Relaxed point defects in FeHf29N40 (C2/m)

Each is one defect in a periodic cell, named by the atoms that it adds and removes. Nearby atoms may have rearranged, and its site needn't be the most stable one. Unless it was free, the lattice is the bulk crystal's, which may come from another functional.

One N vacancy (Fe2Hf58N79, net moment 1 μB), relaxed in r2SCAN:
139
Lattice="-10.5376 0 -0.0036 -2.1823 7.9896 -10.8217 -4.3646 0 -21.6435" pbc="T T T"
N -14.525 6.469 -28.949
Hf -10.529 6.402 -28.562
N -11.936 4.806 -27.668
N -6.664 6.397 -27.645
Hf -13.306 6.356 -27.063
Hf -8.09 4.791 -27.046
N -14.786 4.802 -26.474
N -9.525 6.392 -26.446
Hf -5.627 3.194 -25.578
Hf -10.896 4.79 -25.57
Hf -5.629 6.374 -25.503
N -12.266 3.202 -25.22
N -6.972 4.796 -25.209
N -12.265 6.393 -25.222
N -10.761 1.601 -23.474
N -5.438 3.172 -23.488
N -10.744 4.776 -23.479
N -5.464 6.399 -23.465
Hf -6.787 1.611 -23.135
Hf -12.101 3.224 -23.149
Hf -6.806 4.792 -23.097
Hf -12.078 6.417 -23.105
N -8.18 3.163 -22.256
N -8.148 6.315 -22.263
N -13.471 4.779 -22.238
N -13.447 1.544 -22.126
Hf -9.558 1.624 -21.697
Hf -4.358 3.122 -21.608
Hf -9.627 4.919 -21.64
Hf -4.371 6.381 -21.637
N -5.787 1.571 -21.052
N -11.131 0 -21.01
N -11.069 3.168 -21.007
N -5.793 4.775 -21.042
N -11.123 6.321 -21.025
Hf -7.102 0 -20.185
Hf -12.292 1.717 -20.24
Hf -7.177 3.208 -20.163
Hf -12.465 4.832 -20.175
Hf -7.2 6.414 -20.177
N -8.516 1.591 -19.82
N -13.795 3.161 -19.803
N -8.537 4.784 -19.807
N -13.808 6.404 -19.806
N -6.993 0 -18.08
N -12.343 1.521 -18.127
N -7.013 3.196 -18.071
N -12.304 4.785 -18.076
N -7.032 6.394 -18.074
Hf -8.347 1.588 -17.74
Hf -13.654 3.172 -17.735
Hf -8.371 4.798 -17.722
Hf -13.65 6.394 -17.746
Hf -13.574 0 -17.445
N -9.737 0 -16.843
N -4.482 1.593 -16.823
N -9.754 3.184 -16.846
N -4.488 4.787 -16.832
N -9.755 6.389 -16.837
Hf -11.196 4.806 -16.251
Hf -5.912 0 -16.208
Hf -11.124 1.634 -16.241
Hf -5.908 3.198 -16.224
Hf -5.926 6.39 -16.237
N -12.604 3.188 -15.652
N -12.633 0 -15.641
N -7.343 1.598 -15.624
N -7.353 4.79 -15.631
N -12.612 6.39 -15.642
Hf -3.445 4.796 -14.756
Hf -8.706 0 -14.728
Hf -3.447 1.616 -14.681
Hf -8.713 3.199 -14.748
Hf -8.735 6.403 -14.736
N -4.812 0 -14.369
N -10.083 1.596 -14.401
N -4.79 3.194 -14.387
N -10.083 4.787 -14.398
N -4.797 6.394 -14.4
N -8.562 3.214 -12.658
N -3.255 4.818 -12.666
N -8.579 6.388 -12.652
N -8.541 0 -12.639
N -3.282 1.591 -12.643
Hf -4.768 0 -12.264
Hf -9.896 1.573 -12.283
Hf -4.624 3.197 -12.275
Hf -9.919 4.766 -12.327
Hf -4.605 6.379 -12.314
N -11.261 0 -11.419
N -5.966 1.674 -11.441
N -11.289 3.21 -11.417
N -5.998 4.826 -11.434
N -11.264 6.445 -11.304
Hf -7.376 6.366 -10.875
Fe -7.461 0 -10.813
Hf -2.188 1.608 -10.816
Hf -7.445 3.07 -10.818
Hf -2.175 4.867 -10.786
N -3.648 0 -10.222
N -8.94 1.668 -10.203
N -3.611 3.214 -10.22
N -8.887 4.821 -10.185
N -3.604 6.419 -10.23
Hf -10.147 0 -9.363
Hf -5.018 1.576 -9.356
Hf -10.282 3.158 -9.353
Hf -10.11 6.273 -9.419
Hf -4.995 4.782 -9.341
N -6.376 0 -9.013
N -11.625 1.585 -8.985
N -6.354 3.206 -8.985
N -11.613 4.828 -8.982
N -6.333 6.398 -8.998
N -10.095 0 -7.26
N -4.85 1.595 -7.252
N -10.122 3.204 -7.254
N -4.831 4.793 -7.249
Hf -6.212 0 -6.924
Hf -11.468 1.596 -6.924
Hf -6.189 3.191 -6.9
Hf -11.472 4.817 -6.914
N -2.301 0 -6.012
N -7.573 1.6 -6.015
N -2.305 3.202 -6.011
Hf -8.999 0 -5.416
Hf -3.744 1.6 -5.415
Hf -9.013 3.184 -5.43
N -5.172 0 -4.804
N -10.43 1.6 -4.821
N -5.171 3.199 -4.809
Hf -1.275 0 -3.973
Hf -6.553 1.586 -3.915
N -7.909 0 -3.558
N -2.614 1.596 -3.578
N -1.062 0 -1.871
Hf -7.771 0 -1.431
N -3.827 0 -0.613
Fe -0.104 0 -0.248
